Relaxed surfaces of BiIn2O3F3 (P21/c)

Miller indices refer to the conventional cell with roughly a = 5.5 Å, b = 15.9 Å, c = 5.6 Å, beta = 98.0°. A slab's termination, or an adsorbate's site, needn't be the most stable one. Unless it was free, the lattice is the bulk crystal's, which may come from another functional.

A (131) slab (16 Bi, 48 F, 32 In and 48 O atoms), relaxed in r2SCAN:
144
Lattice="8.332 0 0 3.9333 19.2883 0 0 0 25.7232" pbc="T T F"
F 4.511 17.455 7.077
F 4.92 11.707 7.272
F 9.047 14.759 7.33
O 6.084 8.484 7.467
F 1.353 2.21 7.585
O 4.385 5.239 7.598
F 2.139 7.869 7.554
O 7.946 11.827 7.644
O 6.451 2.276 7.699
O 5.849 14.755 7.825
F 9.276 5.005 7.864
O 8.013 17.925 7.88
Bi 5.887 0.173 8.223
Bi 7.861 9.739 8.157
Bi 6.197 19.018 8.232
Bi 4.343 9.616 8.282
F 10.585 11.206 8.313
In 8.166 3.244 8.412
In 2.664 6.117 8.443
In 5.969 6.53 8.356
In 6.252 12.805 8.423
In 7.592 15.861 8.416
In 4.837 3.4 8.495
In 9.536 12.972 8.523
In 4.229 15.904 8.467
F 3.008 14.129 8.618
O 4.161 1.362 8.822
F 10.777 17.002 8.823
F 7.856 7.218 9.043
O 6.589 4.629 9.147
O 5.851 17.085 9.245
O 4.31 7.456 9.258
O 6.164 10.515 9.346
F 8.14 0.629 9.375
F 2.939 3.995 9.503
O 7.858 13.882 9.496
F 4.975 12.795 10.222
F 8.877 9.928 10.264
F 8.382 16.353 10.344
O 2.381 0.041 10.491
F 5.761 0.112 10.471
O 8.575 3.186 10.488
O 2.063 6.474 10.479
O 3.827 9.763 10.59
O 10.073 12.677 10.699
O 3.974 15.763 10.741
F 5.265 2.918 10.771
In 4.028 1.171 11.196
F 6.163 6.351 11.245
In 0.647 1.2 11.289
In 6.858 4.32 11.29
Bi 10.537 17.043 11.288
In 1.935 4.324 11.411
Bi 8.535 7.525 11.354
Bi 3.845 7.609 11.369
In 3.453 13.807 11.424
Bi 5.901 17.246 11.392
In 10.474 10.75 11.479
In 5.517 10.855 11.463
In 8.358 13.854 11.523
F 7.271 11.991 11.748
F 6.468 14.786 11.776
F 3.85 5.007 11.901
F 6.289 8.902 11.874
O 2.392 2.325 12.005
O 4.114 18.521 11.995
O 8.583 5.413 12.101
O 10.044 15.029 12.127
F 8.113 18.073 12.328
F 7.287 1.844 12.449
O 1.945 8.76 12.353
O 3.799 11.85 12.437
O 4.533 1.196 13.287
F 9.377 11.202 13.275
O 6.387 4.286 13.37
F 4.152 14.261 13.395
O 8.081 7.633 13.622
O 10.554 17.305 13.597
O 5.94 10.721 13.718
O 8.151 13.813 13.728
F 2.043 4.143 13.849
F 4.482 8.038 13.823
F 5.797 17.548 13.947
F 1.061 1.055 13.976
In 6.19 2.296 14.244
In 3.907 18.48 14.2
In 2.815 2.191 14.261
In 6.397 8.722 14.312
Bi 6.364 15.088 14.331
In 8.813 18.528 14.299
Bi 4.487 5.437 14.354
Bi 8.129 5.521 14.369
In 9.806 8.726 14.433
In 7.685 11.846 14.434
Bi 10.061 15.291 14.435
F 2.169 6.695 14.478
In 4.304 11.874 14.528
O 6.59 0.369 15.024
F 3.067 10.128 14.953
O 8.291 16.572 14.982
O 4.505 3.283 15.133
O 6.269 6.572 15.244
O 8.089 9.86 15.235
O 5.951 13.004 15.232
F 10.903 12.934 15.252
F 3.884 15.981 15.38
F 3.357 0.251 15.501
F 7.787 3.118 15.459
F 5.393 9.05 16.22
O 4.407 18.452 16.227
F 8.524 12.417 16.348
O 2.168 2.531 16.377
O 4.022 5.59 16.466
O 6.414 15.249 16.478
O 1.743 8.417 16.577
F 8.808 5.828 16.681
O 4.171 11.684 16.901
F 9.82 15.332 16.9
F 9.257 18.205 17.105
In 7.128 0.074 17.2
In 3.495 9.646 17.228
In 2.08 0.241 17.3
In 5.668 6.929 17.281
In 8.497 9.802 17.311
In 8.036 16.43 17.256
In 4.673 16.473 17.308
F 6.079 1.84 17.41
Bi 3.989 3.43 17.441
In 2.363 6.516 17.367
Bi 10.777 12.873 17.5
Bi 6.068 13.316 17.492
Bi 8.803 3.307 17.566
O 4.252 14.409 17.844
F 7.388 8.041 17.859
O 6.416 17.579 17.898
O 10.213 10.77 18.024
O 0.386 1.219 18.079
O 3.947 7.807 18.125
F 6.979 10.836 18.138
F 6.193 5.176 18.17
O 2.248 4.562 18.256
F 11.55 17.575 18.393
F 3.412 1.339 18.451
F 7.755 14.879 18.646

A (131) slab (16 Bi, 48 F, 32 In and 48 O atoms), relaxed in r2SCAN:
144
Lattice="8.332 0 0 3.9333 19.2883 0 0 0 27.2614" pbc="T T F"
F 3.551 10.277 7.423
F 0.615 0.778 8.029
F 4.779 3.837 8.136
O 4.055 13.614 8.235
O 5.747 16.826 8.208
F 10.165 16.246 8.338
O 3.688 0.873 8.386
O 1.612 3.787 8.515
O 6.177 10.622 8.494
F 9.374 10.613 8.563
F 8.952 13.398 8.59
O 3.906 7.037 8.726
In 4.33 11.625 8.801
Bi 7.517 18.048 8.91
Bi 2.289 8.415 8.999
Bi 3.989 17.936 9.028
Bi 5.741 8.565 9.086
In 5.641 14.845 9.08
F 6.297 0.235 9.168
In 1.992 1.821 9.173
In 3.33 4.975 9.163
In 7.803 11.697 9.219
In 10.697 14.457 9.177
In 5.224 2.006 9.319
F 6.876 6.12 9.254
F 7.047 3.11 9.403
In 8.388 4.75 9.43
O 1.562 6.19 9.839
O 3.951 9.668 9.843
F 7.501 15.612 9.799
O 6.244 13.002 9.905
O 3.998 15.776 10.002
O 5.821 18.88 10.082
F 7.842 8.953 10.169
F 2.69 12.342 10.208
O 3.541 2.944 10.278
F 0.703 1.914 10.956
F 8.478 18.281 11.04
F 4.151 5.391 11.092
O 10.075 14.775 11.209
O 2.103 8.431 11.261
O 8.252 11.534 11.281
O 11.82 18.083 11.318
F 5.575 8.446 11.378
O 5.762 1.734 11.489
O 8.051 4.741 11.551
F 5.025 11.247 11.746
In 3.784 9.554 12.036
Bi 6.341 6.126 12.094
Bi 1.715 6.361 12.051
In 8.69 9.559 12.068
In 6.516 12.683 12.053
In 9.965 12.665 12.124
F 5.825 14.693 12.092
Bi 3.512 15.914 12.118
Bi 8.199 15.856 12.139
In 7.493 2.801 12.224
In 5.19 19.15 12.199
In 10.124 19.053 12.203
In 4.066 2.919 12.305
F 2.9 1.129 12.551
F 5.994 17.232 12.564
F 2.256 3.951 12.673
O 8.213 7.538 12.716
F 3.508 13.375 12.713
O 10.433 10.69 12.793
O 8.282 13.737 12.877
O 5.774 4.071 12.958
O 7.867 0.866 13.142
F 3.891 7.145 13.072
O 9.939 17.071 13.086
F 7.075 10.133 13.327
F 5.035 0.271 13.935
O 4.243 9.538 14.12
F 8.219 3.259 14.189
O 6.104 12.621 14.176
O 6.336 6.333 14.303
O 7.761 15.955 14.384
O 3.897 2.866 14.546
F 4.204 16.317 14.548
O 5.61 19.002 14.468
F 1.522 6.453 14.588
F 9.21 9.275 14.711
F 10.049 12.46 14.698
In 8.044 7.485 14.956
In 4.617 7.603 15.037
In 2.522 10.542 15.063
In 5.919 10.639 15.059
Bi 4.2 13.778 15.144
Bi 7.844 13.836 15.123
In 6.078 17.027 15.137
In 3.42 0.845 15.193
In 8.326 0.85 15.226
Bi 2.063 4.043 15.211
Bi 5.769 4.278 15.168
F 10.218 15 15.17
In 9.527 17.009 15.209
F 11.018 18.445 15.516
O 4.059 5.663 15.711
O 6.348 8.67 15.773
F 6.536 1.958 15.883
O 4.223 11.609 15.943
O 1.675 1.973 16
O 7.792 18.158 15.98
O 5.968 14.917 16.052
F 7.96 5.013 16.17
F 7.565 11.411 16.221
F 3.075 8.49 16.305
O 8.569 7.46 16.983
F 4.268 1.451 17.092
F 5.021 17.351 17.053
O 10.222 10.812 17.18
O 3.714 13.917 17.259
O 8.159 0.736 17.419
O 2.216 4.213 17.422
O 9.8 16.69 17.357
F 8.543 14.081 17.462
In 3.722 5.654 17.831
F 5.063 7.294 17.859
In 6.886 8.398 17.942
F 5.234 4.284 18.007
In 8.241 17.995 18.043
In 8.78 5.429 18.098
In 1.786 8.583 18.088
F 5.813 10.169 18.093
In 5.347 15.235 18.085
Bi 6.369 1.838 18.176
Bi 3.723 11.756 18.234
In 10.403 14.847 18.182
Bi 1.489 1.989 18.262
Bi 8.526 11.644 18.351
O 8.204 3.367 18.536
In 11.713 18.067 18.46
O 2.166 6.617 18.746
F 7.091 16.294 18.671
F 6.669 19.079 18.698
O 9.867 19.07 18.767
O 8.422 9.531 18.876
F 5.879 13.446 18.923
O 3.657 16.079 19.026
F 7.331 6.567 19.125
O 10.296 12.866 19.053
F 3.163 9.625 19.232
F 0.227 0.127 19.839

A (001) slab (8 Bi, 24 F, 16 In and 24 O atoms), relaxed in r2SCAN:
72
Lattice="5.4857 0 0 0 15.8629 0 0 0 27.9321" pbc="T T F"
F 2.784 1.569 7.303
F 0.643 13.894 7.445
Bi 4.444 15.84 8.673
In 2.189 2.665 8.877
F 3.977 3.704 9.001
In 1.342 13.135 9.159
O 0.627 1.313 9.522
O 2.945 14.346 9.632
O 1.055 4.018 9.874
F 2.773 6.463 9.97
O 0.035 11.828 9.974
O 3.43 1.295 10.072
O 0.064 14.633 10.164
F 0.581 8.999 10.31
F 2.631 11.79 10.607
In 4.985 2.861 10.733
Bi 1.652 0.074 11.139
In 4.258 13.162 11.067
In 1.698 5.329 11.341
Bi 4.033 8.001 11.276
In 0.908 10.672 11.539
F 3.473 4.056 11.707
F 5.342 1.329 12.196
O 0.166 6.664 12.152
O 2.455 9.477 12.43
F 3.1 14.298 12.372
O 0.489 3.942 12.548
O 2.949 6.57 12.668
O 5.089 12.06 12.68
F 2.484 1.668 12.777
O 5.138 9.297 12.829
F 0.357 14.699 13.035
In 4.503 5.209 13.488
F 2.146 11.976 13.499
Bi 1.267 7.993 13.664
In 3.844 10.681 13.798
In 1.279 2.75 14.134
Bi 3.857 0.062 14.268
F 2.978 4.044 14.433
In 0.621 13.14 14.444
F 4.767 6.768 14.897
O 5.472 1.366 15.103
F 2.639 9.6 15.155
O 0.035 4.128 15.252
O 2.175 14.501 15.264
O 4.634 11.873 15.384
O 2.669 1.546 15.502
F 2.023 6.366 15.561
F 5.268 9.261 15.736
O 4.958 14.595 15.78
F 1.651 11.988 16.225
In 4.216 2.74 16.393
In 3.426 13.261 16.591
Bi 1.09 0.07 16.656
Bi 3.472 8.005 16.793
In 0.865 5.231 16.865
In 0.139 10.792 17.199
F 2.493 3.858 17.325
F 4.543 1.068 17.622
O 5.06 6.702 17.768
O 1.694 9.227 17.86
O 5.089 3.896 17.958
F 2.351 14.395 17.962
O 4.069 11.95 18.058
O 2.179 6.414 18.3
O 4.496 9.245 18.41
In 3.782 5.203 18.773
F 1.147 11.636 18.931
In 2.935 10.596 19.055
Bi 0.679 7.908 19.259
F 4.481 5.963 20.487
F 2.34 9.5 20.63

A (010) slab (4 Bi, 12 F, 8 In and 12 O atoms), relaxed in r2SCAN:
36
Lattice="5.4857 0 0 -0.7239 5.5554 0 0 0 30.2349" pbc="T T F"
Bi 1.161 3.929 7.581
F 0.813 0.15 8.312
F 2.707 5.224 8.497
O 5.072 2.993 8.552
O 2.194 2.671 8.864
In 0.635 1.634 9.898
In 3.657 3.849 9.879
O 4.472 5.517 10.948
F 2.224 1.003 11.17
F 1.969 3.904 11.217
O 4.858 2.73 11.323
In 3.953 1.117 12.417
In 0.34 4.483 12.387
F 2.883 2.552 13.532
O 5.31 0.156 13.733
O 1.855 5.42 13.656
F 0.123 3.102 13.948
Bi 1.37 1.195 15.067
Bi 3.392 4.36 15.168
F 4.639 2.453 16.287
O -0.548 5.399 16.502
O 2.907 0.135 16.579
F 1.879 3.004 16.703
In 4.422 1.073 17.848
In 0.809 4.438 17.818
O -0.096 2.825 18.912
F 2.792 1.651 19.017
F 2.538 4.552 19.065
O 0.289 0.039 19.286
In 4.126 3.921 20.337
In 1.105 1.706 20.356
O 2.568 2.884 21.37
F 2.055 0.332 21.738
O -0.311 2.562 21.682
F 3.949 5.406 21.923
Bi 3.601 1.627 22.654
